Relaxed surfaces of TaPd2 (I4/mmm)

Miller indices refer to the conventional cell with roughly a = 3.3 Å, c = 8.6 Å. A slab's termination, or an adsorbate's site, needn't be the most stable one. Unless it was free, the lattice is the bulk crystal's, which may come from another functional.

A (001) slab (8 Pd and 4 Ta atoms), relaxed in r2SCAN:
12
Lattice="3.3539 0 0 0 3.3539 0 0 0 30.2681" pbc="T T F"
Pd 0 0 7.482
Ta 1.677 1.677 8.839
Pd 0 0 10.212
Pd 1.677 1.677 11.65
Ta 0 0 13.036
Pd 1.677 1.677 14.397
Pd 0 0 15.871
Ta 1.677 1.677 17.232
Pd 0 0 18.618
Pd 1.677 1.677 20.056
Ta 0 0 21.429
Pd 1.677 1.677 22.786

A (110) slab (14 Pd and 7 Ta atoms), relaxed in r2SCAN:
21
Lattice="4.7431 0 0 -2.3715 4.2101 0 0 0 29.1293" pbc="T T F"
Ta 0 0 7.532
Pd 2.372 1.365 7.513
Pd 0 2.845 7.513
Ta 2.372 0 9.791
Pd 0 1.356 9.831
Pd 2.372 2.854 9.831
Ta 0 0 12.205
Pd 2.372 1.367 12.19
Pd 0 2.843 12.19
Ta 2.372 0 14.565
Pd 0 1.373 14.565
Pd 2.372 2.837 14.565
Ta 0 0 16.924
Pd 2.372 1.367 16.94
Pd 0 2.843 16.94
Ta 2.372 0 19.338
Pd 0 1.356 19.298
Pd 2.372 2.854 19.298
Ta 0 0 21.598
Pd 2.372 1.365 21.616
Pd 0 2.845 21.616

A (112) slab (16 Pd and 8 Ta atoms), relaxed in r2SCAN:
24
Lattice="4.7431 0 0 0 4.8321 0 0 0 30.7076" pbc="T T F"
Pd 0 2.438 7.651
Ta 2.372 3.743 8.221
Pd 0 4.822 8.88
Pd 2.372 1.377 9.346
Ta 0 2.495 10.209
Pd 2.372 3.756 10.787
Pd 0 0.127 11.651
Ta 2.372 1.365 12.232
Pd 0 2.51 12.987
Pd 2.372 3.848 13.582
Ta 0 0.159 14.356
Pd 2.372 1.406 14.928
Pd 0 2.616 15.779
Ta 2.372 3.862 16.352
Pd 0 0.173 17.126
Pd 2.372 1.512 17.721
Ta 0 2.656 18.476
Pd 2.372 3.894 19.056
Pd 0 0.265 19.921
Ta 2.372 1.526 20.499
Pd 0 2.644 21.362
Pd 2.372 4.031 21.828
Ta 0 0.278 22.487
Pd 2.372 1.583 23.056

A (103) slab (14 Pd and 7 Ta atoms), relaxed in r2SCAN:
21
Lattice="3.3539 0 0 -1.6769 6.5601 0 0 0 27.8678" pbc="T T F"
Pd 0 3.445 7.425
Pd 1.677 5.815 7.503
Ta 1.677 1.441 7.625
Pd 1.677 3.235 9.636
Ta 0 5.403 9.587
Pd 0 1.012 9.664
Pd 1.677 4.986 11.737
Pd 1.677 0.654 11.825
Ta 0 2.836 11.793
Ta 0 0.26 13.934
Pd 1.677 2.428 13.914
Pd 0 4.652 13.954
Pd 0 6.426 16.043
Pd 0 2.093 16.131
Ta 1.677 4.244 16.075
Pd 0 3.845 18.232
Pd 1.677 6.068 18.203
Ta 1.677 1.677 18.28
Ta 0 5.639 20.242
Pd 0 1.265 20.364
Pd 1.677 3.634 20.443
